Relaxed surfaces of Pt3Ga2Si4 (I4/mmm)

Miller indices refer to the conventional cell with roughly a = 4.1 Å, c = 17.5 Å. A slab's termination, or an adsorbate's site, needn't be the most stable one. Unless it was free, the lattice is the bulk crystal's, which may come from another functional.

A (103) slab (8 Ga, 12 Pt and 16 Si atoms), relaxed in r2SCAN:
36
Lattice="4.108 0 0 -2.054 10.6818 0 0 0 26.0039" pbc="T T F"
Si 0.003 2.384 7.249
Si 0.003 9.562 7.239
Ga 2.057 5.921 7.291
Pt 2.056 3.424 7.915
Pt 0.002 0.045 8.005
Pt 0.001 7.29 8.075
Si 2.055 1.17 8.773
Ga 0.001 4.756 8.819
Si 2.055 8.377 8.783
Ga 2.054 3.572 10.503
Si 0.001 7.137 10.483
Si 2.055 10.65 10.457
Pt 2.054 1.038 11.211
Pt 2.054 8.299 11.292
Pt 0 4.899 11.462
Si -0.001 9.455 12.113
Ga 0 2.374 12.153
Si 2.054 5.979 12.199
Si 2.054 8.275 13.805
Ga 2.054 1.199 13.851
Si 0.001 4.799 13.891
Pt 0 9.355 14.542
Pt 2.054 5.956 14.712
Pt 0 2.534 14.793
Ga 0 0 15.5
Si 2.053 3.604 15.547
Si -0.001 7.118 15.521
Si -0.001 2.403 17.231
Si 2.053 5.877 17.221
Ga -0.001 9.499 17.185
Pt -0.001 6.964 17.929
Pt 2.052 3.528 17.999
Pt -0.002 0.148 18.088
Ga 2.051 8.333 18.712
Si 2.051 1.188 18.755
Si -0.003 4.692 18.765

A (102) slab (12 Ga, 18 Pt and 24 Si atoms), relaxed in r2SCAN with the first 24 atoms held:
54
Lattice="4.108 0 0 0 19.2879 0 0 0 25.975" pbc="T T F"
Pt 2.054 17.383 10.736
Si 2.054 3.109 10.827
Si 2.054 12.753 10.827
Ga 0 9.216 11.432
Pt 0 14.038 11.432
Ga 0 18.86 11.432
Si 2.054 5.679 12.036
Si 2.054 15.323 12.036
Pt 2.054 10.694 12.127
Pt 0 6.864 12.594
Si 0 2.234 12.685
Si 0 11.878 12.685
Pt 2.054 3.519 13.29
Ga 2.054 8.341 13.29
Ga 2.054 17.985 13.29
Si 0 4.804 13.895
Si 0 14.448 13.895
Pt 0 0.175 13.986
Si 2.054 1.36 14.543
Si 2.054 11.003 14.543
Pt 2.054 15.633 14.453
Ga 0 7.466 15.148
Pt 0 12.288 15.148
Ga 0 17.11 15.148
Si 2.054 14.608 7.31
Ga 0 10.96 7.895
Pt 0 15.891 7.903
Si 2.054 17.135 8.289
Si 2.054 7.451 8.435
Pt 2.054 12.468 8.432
Pt 0 8.596 8.898
Si 0 13.679 8.925
Si 0 4.021 9.079
Ga 2.054 0.474 9.553
Pt 2.054 5.28 9.609
Ga 2.054 10.072 9.573
Pt 0 1.894 10.248
Si 0 6.542 10.173
Si 0 16.238 10.253
Si 2.054 13.505 15.691
Si 2.054 3.858 15.797
Pt 2.054 8.99 15.867
Pt 0 5.061 16.296
Si 0 0.421 16.428
Si 0 10.126 16.537
Ga 2.054 6.567 16.815
Pt 2.054 1.669 16.982
Ga 2.054 16.168 17.016
Si 0 2.962 17.531
Si 0 12.323 17.697
Pt 0 17.621 17.683
Pt 2.054 13.641 18.014
Si 2.054 18.791 18.152
Ga 0 15.166 18.508

A (101) slab (6 Ga, 9 Pt and 12 Si atoms), relaxed in r2SCAN with the first 9 atoms held:
27
Lattice="4.108 0 0 -2.054 8.9637 0 0 0 25.5419" pbc="T T F"
Si 0 5.699 11.109
Pt 2.054 7.081 11.434
Si 0 8.463 11.76
Ga 2.054 2.364 12.434
Pt 0 3.954 12.808
Si 2.054 5.228 13.108
Si 2.054 7.993 13.759
Pt 2.054 0.303 14.059
Ga 0 1.893 14.433
Si -0.023 6.891 7.321
Pt 2.03 8.237 7.631
Si 2.028 0.664 7.708
Ga 2.039 3.29 8.376
Pt -0.014 4.927 8.765
Si 2.04 6.235 9.042
Si -0.012 0.077 9.851
Pt 2.043 1.283 10.147
Ga -0.009 2.899 10.388
Si 0.006 4.733 15.144
Pt 2.061 6.13 15.356
Si 0.007 7.432 15.686
Ga 2.068 1.479 16.457
Pt 0.015 3.053 16.838
Si 2.068 4.354 17.246
Si 2.069 6.746 17.861
Pt 0.015 8.117 17.899
Ga 0.016 0.742 18.067

A (105) slab (8 Ga, 12 Pt and 16 Si atoms), relaxed in r2SCAN with the first 15 atoms held:
36
Lattice="4.108 0 0 -2.054 13.4761 0 0 0 25.2764" pbc="T T F"
Si 0 10.653 10.604
Pt 0 8.168 10.852
Si 0 5.683 11.1
Ga 0 0.647 11.517
Pt 2.054 11.5 11.602
Si 2.054 9.087 11.934
Si 2.054 4.118 12.43
Pt 2.054 1.704 12.762
Ga 0 12.558 12.847
Si 0 7.522 13.264
Pt 0 5.037 13.512
Si 0 2.552 13.759
Ga 2.054 10.992 14.177
Pt 2.054 8.37 14.262
Si 2.054 5.956 14.594
Si 2.054 10.59 7.262
Pt 2.055 8.228 7.615
Si 2.054 0.396 8.035
Pt -0.001 11.424 8.256
Si 0.001 8.918 8.468
Pt -0.001 1.237 8.936
Ga 0 3.772 8.958
Si 2.053 12.326 9.298
Si 2.054 7.215 9.75
Pt 2.054 4.855 10.092
Ga 2.052 2.228 10.21
Si 2.053 0.908 15.078
Pt 0 11.975 15.451
Ga 0 9.443 15.63
Si -0.001 4.259 15.925
Pt -0.001 1.807 16.131
Si 2.054 12.853 16.312
Ga 2.053 7.846 16.816
Pt 2.053 5.138 16.855
Si 2.053 2.74 17.165
Ga -0.001 6.467 17.673

A (001) slab (2 Ga, 3 Pt and 4 Si atoms), relaxed in RPBE with the first 5 atoms held:
9
Lattice="4.1689 0 0 0 4.1689 0 0 0 21.4248" pbc="T T F"
Ga 2.084 0 5.764
Ga 0 2.084 5.764
Pt 0 0 7.609
Si 2.084 0 8.864
Si 0 2.084 8.864
Pt 2.084 2.084 10.305
Si 2.084 0 11.761
Si 0 2.084 11.761
Pt 0 0 12.908

A (001) slab with H added as an adsorbate (4 Ga, 1 H, 6 Pt and 8 Si atoms), relaxed in RPBE with the first 8 atoms held:
19
Lattice="4.1689 4.1689 0 -4.1689 4.1689 0 0 0 21.4248" pbc="T T F"
Pt 0 0 6.019
Pt 0 4.169 6.019
Si 0 2.084 7.166
Si -2.084 4.169 7.166
Si 2.084 4.169 7.166
Si 0 6.253 7.166
Pt -2.084 2.084 8.624
Pt 2.084 2.084 8.624
Si 0 2.155 10.071
Si -2.014 4.169 10.071
Si 2.014 4.172 10.081
Si 0.003 6.183 10.081
Pt 0.009 0.009 11.161
Pt 0.001 4.17 11.545
Ga -0.206 1.961 13.078
Ga -2.208 3.963 13.078
Ga 2.168 4.128 13.109
Ga -0.041 6.337 13.109
H 1.231 1.231 13.933

A (001) slab with H added as an adsorbate (4 Ga, 1 H, 6 Pt and 8 Si atoms), relaxed in RPBE with the first 8 atoms held:
19
Lattice="4.1689 4.1689 0 -4.1689 4.1689 0 0 0 21.4248" pbc="T T F"
Pt 0 0 6.019
Pt 0 4.169 6.019
Si 0 2.084 7.166
Si -2.084 4.169 7.166
Si 2.084 4.169 7.166
Si 0 6.253 7.166
Pt -2.084 2.084 8.624
Pt 2.084 2.084 8.624
Si 0 2.085 9.994
Si -2.086 4.169 10.057
Si 2.086 4.169 10.057
Si 0 6.258 10.136
Pt 0 0.087 11.365
Pt 0 4.087 11.354
Ga -2.078 4.198 13.036
Ga 2.078 4.198 13.036
Ga 0 2.096 13.104
Ga 0 6.265 13.353
H 0 2.099 14.681

A (001) slab with H added as an adsorbate (4 Ga, 1 H, 6 Pt and 8 Si atoms), relaxed in RPBE with the first 10 atoms held:
19
Lattice="4.1689 4.1689 0 -4.1689 4.1689 0 0 0 21.4248" pbc="T T F"
Ga 0 2.084 5.764
Ga -2.084 4.169 5.764
Ga 2.084 4.169 5.764
Ga 0 6.253 5.764
Pt 0 0 7.609
Pt 0 4.169 7.609
Si 0 2.084 8.864
Si -2.084 4.169 8.864
Si 2.084 4.169 8.864
Si 0 6.253 8.864
Pt 2.084 2.088 10.348
Pt 2.084 6.25 10.348
Si -2.084 4.169 11.662
Si 0 2.085 11.783
Si 2.084 4.169 11.812
Si 0 6.254 11.783
Pt -4.121 4.169 12.922
Pt -0.048 4.169 12.922
H -2.084 4.17 13.402

A (001) slab with CO added as an adsorbate (1 C, 4 Ga, 1 O, 6 Pt and 8 Si atoms), relaxed in RPBE with the first 10 atoms held:
20
Lattice="4.1689 4.1689 0 -4.1689 4.1689 0 0 0 21.4248" pbc="T T F"
Ga 0 2.084 5.764
Ga -2.084 4.169 5.764
Ga 2.084 4.169 5.764
Ga 0 6.253 5.764
Pt 0 0 7.609
Pt 0 4.169 7.609
Si 0 2.084 8.864
Si -2.084 4.169 8.864
Si 2.084 4.169 8.864
Si 0 6.253 8.864
Pt -2.084 6.252 10.294
Pt 2.084 6.252 10.294
Si 0 2.016 11.74
Si -2.139 4.167 11.739
Si 2.14 4.167 11.739
Si 0 6.296 11.737
Pt 0 4.158 12.83
Pt 0 8.325 13.086
C 0.004 8.237 15.052
O 0.007 8.175 16.206
